Relaxed structures from a DFT study of the reaction BH3(g) → BH2* + H* (dissociative adsorption) at the two atoms of one dimer (bare Si and bare Si) on clean Ge(001)-2×1, with its top layer of Si

They can include metastable forms and reference structures, such as a clean host or a free molecule. Learned potentials proposed many of the starting structures, and made any amorphous part.

A slab (BGe96H35Si16), relaxed in r2SCAN+rVV10 with the first 64 atoms held:
148
Lattice="16.001 0 0 0 16.001 0 0 0 25" pbc="T T F"
H 2 0.829 6
H 6 0.829 6
H 10.001 0.829 6
H 14.001 0.829 6
H 2 3.171 6
H 6 3.171 6
H 10.001 3.171 6
H 14.001 3.171 6
H 2 4.829 6
H 6 4.829 6
H 10.001 4.829 6
H 14.001 4.829 6
H 2 7.171 6
H 6 7.171 6
H 10.001 7.171 6
H 14.001 7.171 6
H 2 8.83 6
H 6 8.83 6
H 10.001 8.83 6
H 14.001 8.83 6
H 2 11.172 6
H 6 11.172 6
H 10.001 11.172 6
H 14.001 11.172 6
H 2 12.83 6
H 6 12.83 6
H 10.001 12.83 6
H 14.001 12.83 6
H 2 15.172 6
H 6 15.172 6
H 10.001 15.172 6
H 14.001 15.172 6
Ge 2 2 7
Ge 6 2 7
Ge 10.001 2 7
Ge 14.001 2 7
Ge 2 6 7
Ge 6 6 7
Ge 10.001 6 7
Ge 14.001 6 7
Ge 2 10.001 7
Ge 6 10.001 7
Ge 10.001 10.001 7
Ge 14.001 10.001 7
Ge 2 14.001 7
Ge 6 14.001 7
Ge 10.001 14.001 7
Ge 14.001 14.001 7
Ge 0 2 8.414
Ge 4 2 8.414
Ge 8.001 2 8.414
Ge 12.001 2 8.414
Ge 0 6 8.414
Ge 4 6 8.414
Ge 8.001 6 8.414
Ge 12.001 6 8.414
Ge 0 10.001 8.414
Ge 4 10.001 8.414
Ge 8.001 10.001 8.414
Ge 12.001 10.001 8.414
Ge 0 14.001 8.414
Ge 4 14.001 8.414
Ge 8.001 14.001 8.414
Ge 12.001 14.001 8.414
Ge 4.015 0 9.828
Ge 7.926 0 9.821
Ge 12.013 0 9.827
Ge 15.925 0 9.82
Ge 4.073 3.999 9.818
Ge 7.984 3.997 9.821
Ge 12.073 3.999 9.821
Ge 15.987 4 9.826
Ge 4.015 8 9.828
Ge 7.941 8.001 9.824
Ge 12.015 8 9.827
Ge 15.924 8.001 9.824
Ge 4.073 12.002 9.819
Ge 7.984 12.004 9.821
Ge 12.073 12.002 9.822
Ge 15.987 12.001 9.826
Ge 1.958 -0.001 11.121
Ge 9.958 -0.001 11.125
Ge 2.042 4 11.121
Ge 10.034 3.994 11.117
Ge 1.959 7.999 11.123
Ge 9.971 8 11.139
Ge 2.042 12 11.121
Ge 10.034 12.007 11.117
Ge 6.033 3.993 11.347
Ge 5.976 8 11.347
Ge 6.033 12.007 11.347
Ge 5.969 0 11.356
Ge 13.967 0 11.353
Ge 14.035 4.001 11.353
Ge 13.966 8 11.36
Ge 14.035 11.999 11.353
Ge 2.002 2 12.493
Ge 10.003 1.998 12.495
Ge 2.002 5.999 12.497
Ge 10.029 5.981 12.486
Ge 2.003 10.001 12.495
Ge 10.029 10.019 12.485
Ge 2.002 14 12.496
Ge 10.003 14.002 12.498
Ge 6.004 2 12.837
Ge 14.006 2 12.831
Ge 5.996 5.994 12.818
Ge 13.998 5.995 12.837
Ge 5.996 10.006 12.818
Ge 13.999 10.006 12.839
Ge 6.004 14.001 12.835
Ge 14.006 14.001 12.83
Ge 0.131 1.897 14.139
Ge 8.133 1.882 14.146
Ge 3.873 2.105 14.138
Ge 11.879 2.1 14.136
Ge 3.876 5.893 14.139
Ge 11.859 5.885 14.123
Ge 8.134 6.02 14.099
Ge 0.128 6.104 14.14
Ge 0.13 9.898 14.139
Ge 8.135 9.981 14.097
Ge 3.876 10.108 14.138
Ge 11.858 10.117 14.123
Ge 3.875 13.897 14.139
Ge 11.88 13.902 14.138
Ge 0.13 14.104 14.14
Ge 8.132 14.12 14.148
Si 2.959 0 14.852
Si 10.961 0 14.854
Si 1.045 4.001 14.853
Si 9.08 3.959 14.866
Si 2.964 8.001 14.85
Si 1.045 12 14.853
Si 9.078 12.042 14.865
Si 11.149 8.001 15.053
Si 8.815 8.001 15.284
Si 0.737 0 15.577
Si 8.739 0.001 15.589
Si 3.268 3.999 15.575
Si 11.294 3.993 15.575
Si 0.742 8.001 15.574
Si 3.269 12.002 15.576
Si 11.292 12.007 15.575
H 11.286 8.001 16.655
B 9.899 8.001 16.995
H 9.903 6.963 17.591
H 9.902 9.041 17.588

A slab (BGe96H35Si16), relaxed in r2SCAN+rVV10 with the first 64 atoms held:
148
Lattice="16.001 0 0 0 16.001 0 0 0 25" pbc="T T F"
H 2 0.829 6
H 6 0.829 6
H 10.001 0.829 6
H 14.001 0.829 6
H 2 3.171 6
H 6 3.171 6
H 10.001 3.171 6
H 14.001 3.171 6
H 2 4.829 6
H 6 4.829 6
H 10.001 4.829 6
H 14.001 4.829 6
H 2 7.171 6
H 6 7.171 6
H 10.001 7.171 6
H 14.001 7.171 6
H 2 8.83 6
H 6 8.83 6
H 10.001 8.83 6
H 14.001 8.83 6
H 2 11.172 6
H 6 11.172 6
H 10.001 11.172 6
H 14.001 11.172 6
H 2 12.83 6
H 6 12.83 6
H 10.001 12.83 6
H 14.001 12.83 6
H 2 15.172 6
H 6 15.172 6
H 10.001 15.172 6
H 14.001 15.172 6
Ge 2 2 7
Ge 6 2 7
Ge 10.001 2 7
Ge 14.001 2 7
Ge 2 6 7
Ge 6 6 7
Ge 10.001 6 7
Ge 14.001 6 7
Ge 2 10.001 7
Ge 6 10.001 7
Ge 10.001 10.001 7
Ge 14.001 10.001 7
Ge 2 14.001 7
Ge 6 14.001 7
Ge 10.001 14.001 7
Ge 14.001 14.001 7
Ge 0 2 8.414
Ge 4 2 8.414
Ge 8.001 2 8.414
Ge 12.001 2 8.414
Ge 0 6 8.414
Ge 4 6 8.414
Ge 8.001 6 8.414
Ge 12.001 6 8.414
Ge 0 10.001 8.414
Ge 4 10.001 8.414
Ge 8.001 10.001 8.414
Ge 12.001 10.001 8.414
Ge 0 14.001 8.414
Ge 4 14.001 8.414
Ge 8.001 14.001 8.414
Ge 12.001 14.001 8.414
Ge 4.016 0 9.829
Ge 7.926 0 9.82
Ge 12.014 0 9.826
Ge 15.926 0 9.819
Ge 4.07 3.998 9.817
Ge 7.984 3.997 9.821
Ge 12.07 3.999 9.823
Ge 15.983 4 9.826
Ge 4.015 8 9.828
Ge 7.948 8.001 9.825
Ge 12.019 8 9.827
Ge 15.925 8.001 9.823
Ge 4.07 12.003 9.817
Ge 7.984 12.004 9.822
Ge 12.07 12.002 9.823
Ge 15.983 12.001 9.827
Ge 1.959 -0.001 11.121
Ge 9.958 -0.001 11.123
Ge 2.039 3.999 11.119
Ge 10.032 3.994 11.123
Ge 1.959 7.999 11.123
Ge 9.978 8 11.144
Ge 2.04 12.001 11.119
Ge 10.032 12.007 11.123
Ge 6.031 3.988 11.342
Ge 5.981 8 11.343
Ge 6.03 12.012 11.342
Ge 5.971 0 11.357
Ge 13.969 0 11.351
Ge 14.031 4.005 11.356
Ge 13.97 8 11.36
Ge 14.031 11.995 11.356
Ge 2.003 2 12.492
Ge 10.003 1.995 12.495
Ge 2 5.998 12.496
Ge 10.046 5.982 12.493
Ge 2.001 10.002 12.494
Ge 10.047 10.018 12.492
Ge 2.003 14 12.495
Ge 10.003 14.006 12.498
Ge 6.005 1.999 12.839
Ge 14.008 1.999 12.827
Ge 5.985 5.991 12.808
Ge 13.99 5.997 12.841
Ge 5.984 10.009 12.809
Ge 13.992 10.003 12.843
Ge 6.005 14.001 12.838
Ge 14.008 14.001 12.827
Ge 0.132 1.897 14.138
Ge 8.135 1.874 14.149
Ge 3.873 2.105 14.138
Ge 11.883 2.095 14.134
Ge 3.872 5.891 14.139
Ge 11.86 5.933 14.143
Ge 8.125 5.974 14.09
Ge 0.124 6.104 14.136
Ge 0.126 9.898 14.136
Ge 8.125 10.027 14.088
Ge 3.872 10.11 14.139
Ge 11.861 10.069 14.142
Ge 3.875 13.896 14.14
Ge 11.885 13.907 14.136
Ge 0.131 14.103 14.139
Ge 8.134 14.127 14.151
Si 2.965 8.001 14.848
Si 2.96 0 14.852
Si 10.961 0 14.854
Si 9.109 3.939 14.86
Si 1.043 4.003 14.852
Si 1.044 11.999 14.852
Si 9.108 12.062 14.859
Si 9.01 8.001 15.034
Si 11.325 8.001 15.28
Si 0.738 0 15.574
Si 8.74 0 15.598
Si 3.267 3.998 15.577
Si 11.317 4.002 15.557
Si 0.744 8.001 15.567
Si 3.268 12.004 15.579
Si 11.316 11.999 15.556
H 8.796 8 16.63
B 10.172 8.001 16.973
H 10.163 6.963 17.57
H 10.161 9.039 17.571
